Relaxed structures: Fm-3m Ir(110) on Pnma Sn2S3(101)

6 cells of Ir(110) on 1 of Sn2S3(101), with [001] along [010]; the film is strained by +2.7% and −2.0% in the plane and +0.2% along its normal. The learned potential PET-MAD placed the film on the substrate, for up to three pairs of terminations. DFT then relaxed up to 6 Å on each side of the interface, with the rest of the substrate held and the rest of the film rigid, and the same atoms of each slab alone.

The interface (Ir54S36Sn24), relaxed in r2SCAN+rVV10:
114
Lattice="3.7552 0 0 0 16.7054 0 0 0 50.4" pbc="T T F"
Sn 0.948 12.474 7.472
S 2.824 10.968 8.424
S 0.938 5.2 9.659
S 0.945 13.754 9.725
Sn 0.939 7.848 9.921
Sn 2.821 12.241 10.672
S 2.815 2.435 11.277
Sn 2.817 4.97 11.392
S 0.941 10.685 11.563
S 2.816 7.528 11.685
S 0.938 16.43 12.829
S 2.818 13.377 12.931
Sn 0.939 2.226 13.064
S 0.938 4.818 13.196
Sn 0.94 11.828 13.885
Sn 2.816 16.039 14.608
S 2.816 2.072 14.825
S 2.816 10.333 14.766
Sn 0.939 7.505 14.894
S 2.816 6.046 16.038
S 0.939 13.153 16.008
S 0.939 0.421 17.221
Sn 2.816 11.694 17.152
S 0.939 8.866 17.28
Sn 0.939 3.16 17.438
Sn 2.816 7.367 18.174
S 2.816 14.38 18.848
Sn 2.816 0.25 18.958
S 0.939 5.837 19.147
S 2.816 2.745 19.245
S 0.939 11.655 20.359
S 2.816 8.562 20.457
Sn 0.939 14.149 20.646
S 0.939 0.019 20.757
Sn 0.939 7.032 21.431
Sn 2.816 11.24 22.167
S 2.816 5.533 22.325
S 2.816 13.978 22.384
Sn 0.939 2.705 22.453
S 2.816 1.246 23.597
S 0.939 8.353 23.567
Sn 2.816 6.894 24.711
S 0.939 4.067 24.839
S 0.939 12.327 24.78
Sn 0.939 15.065 24.997
Sn 2.817 2.546 25.735
S 0.939 0.876 26.523
Sn 2.816 12.236 26.497
S 2.817 9.687 26.695
S 2.817 14.694 26.794
S 2.817 3.459 28.046
S 0.924 7.026 28.247
S 0.939 12.17 28.352
Sn 0.939 9.488 28.5
Sn 0.94 1.77 28.905
S 2.817 0.231 29.923
S 2.817 9.933 30.361
Sn 0.94 6.175 30.501
S 0.94 3.436 30.801
Sn 0.94 13.175 30.753
Ir 2.818 11.515 32.078
Ir 2.818 0.404 32.19
Ir 2.818 3.263 32.203
Ir 2.818 8.772 32.248
Ir 2.818 14.355 32.199
Ir 2.818 6.047 32.271
Ir 0.94 1.809 33.528
Ir 0.94 15.777 33.514
Ir 0.94 4.623 33.604
Ir 0.94 7.419 33.58
Ir 0.94 10.157 33.573
Ir 0.94 12.956 33.568
Ir 2.818 11.571 34.827
Ir 2.818 0.431 34.874
Ir 2.818 3.199 34.886
Ir 2.818 6.008 34.912
Ir 2.818 8.788 34.903
Ir 2.818 14.359 34.863
Ir 0.94 1.816 36.257
Ir 0.94 4.605 36.266
Ir 0.94 7.406 36.274
Ir 0.94 10.188 36.27
Ir 0.94 12.962 36.267
Ir 0.94 15.739 36.259
Ir 2.818 0.433 37.624
Ir 2.818 3.217 37.624
Ir 2.818 6.001 37.624
Ir 2.818 8.785 37.624
Ir 2.818 11.57 37.624
Ir 2.818 14.354 37.624
Ir 0.94 1.825 38.939
Ir 0.94 4.609 38.939
Ir 0.94 7.393 38.939
Ir 0.94 10.177 38.939
Ir 0.94 12.961 38.939
Ir 0.94 15.746 38.939
Ir 2.82 0.432 40.321
Ir 2.82 3.216 40.321
Ir 2.82 6 40.321
Ir 2.82 8.785 40.321
Ir 2.82 11.569 40.321
Ir 2.82 14.353 40.321
Ir 0.944 1.824 41.717
Ir 0.944 4.608 41.717
Ir 0.944 7.392 41.717
Ir 0.944 10.176 41.717
Ir 0.944 12.961 41.717
Ir 0.944 15.745 41.717
Ir 2.822 0.432 42.923
Ir 2.822 3.216 42.923
Ir 2.822 6.001 42.923
Ir 2.822 8.785 42.923
Ir 2.822 11.569 42.923
Ir 2.822 14.353 42.923

The strained slab of Fm-3m Ir(110) alone (Ir54), relaxed in r2SCAN+rVV10:
54
Lattice="3.7552 0 0 0 16.7054 0 0 0 24" pbc="T T F"
Ir 2.817 0.428 6.699
Ir 2.817 3.213 6.699
Ir 2.817 5.997 6.699
Ir 2.817 8.781 6.699
Ir 2.817 11.565 6.699
Ir 2.817 14.35 6.699
Ir 0.939 1.821 7.913
Ir 0.94 4.605 7.913
Ir 0.94 7.389 7.913
Ir 0.94 10.174 7.913
Ir 0.94 12.958 7.913
Ir 0.94 15.742 7.913
Ir 2.817 0.429 9.293
Ir 2.817 3.213 9.293
Ir 2.817 5.997 9.293
Ir 2.817 8.781 9.293
Ir 2.817 11.566 9.293
Ir 2.817 14.35 9.293
Ir 0.939 1.821 10.659
Ir 0.939 4.605 10.659
Ir 0.939 7.389 10.659
Ir 0.939 10.173 10.659
Ir 0.939 12.957 10.659
Ir 0.939 15.742 10.659
Ir 2.817 0.429 12.008
Ir 2.817 3.213 12.008
Ir 2.817 5.997 12.008
Ir 2.817 8.781 12.008
Ir 2.817 11.566 12.008
Ir 2.817 14.35 12.008
Ir 0.939 1.821 13.323
Ir 0.939 4.605 13.323
Ir 0.939 7.389 13.323
Ir 0.939 10.173 13.323
Ir 0.939 12.958 13.323
Ir 0.939 15.742 13.323
Ir 2.818 0.428 14.705
Ir 2.818 3.212 14.705
Ir 2.818 5.996 14.705
Ir 2.818 8.781 14.705
Ir 2.818 11.565 14.705
Ir 2.818 14.349 14.705
Ir 0.943 1.82 16.101
Ir 0.943 4.604 16.101
Ir 0.943 7.388 16.101
Ir 0.943 10.172 16.101
Ir 0.943 12.957 16.101
Ir 0.943 15.741 16.101
Ir 2.821 0.428 17.306
Ir 2.821 3.212 17.306
Ir 2.821 5.997 17.306
Ir 2.821 8.781 17.306
Ir 2.821 11.565 17.306
Ir 2.821 14.349 17.306
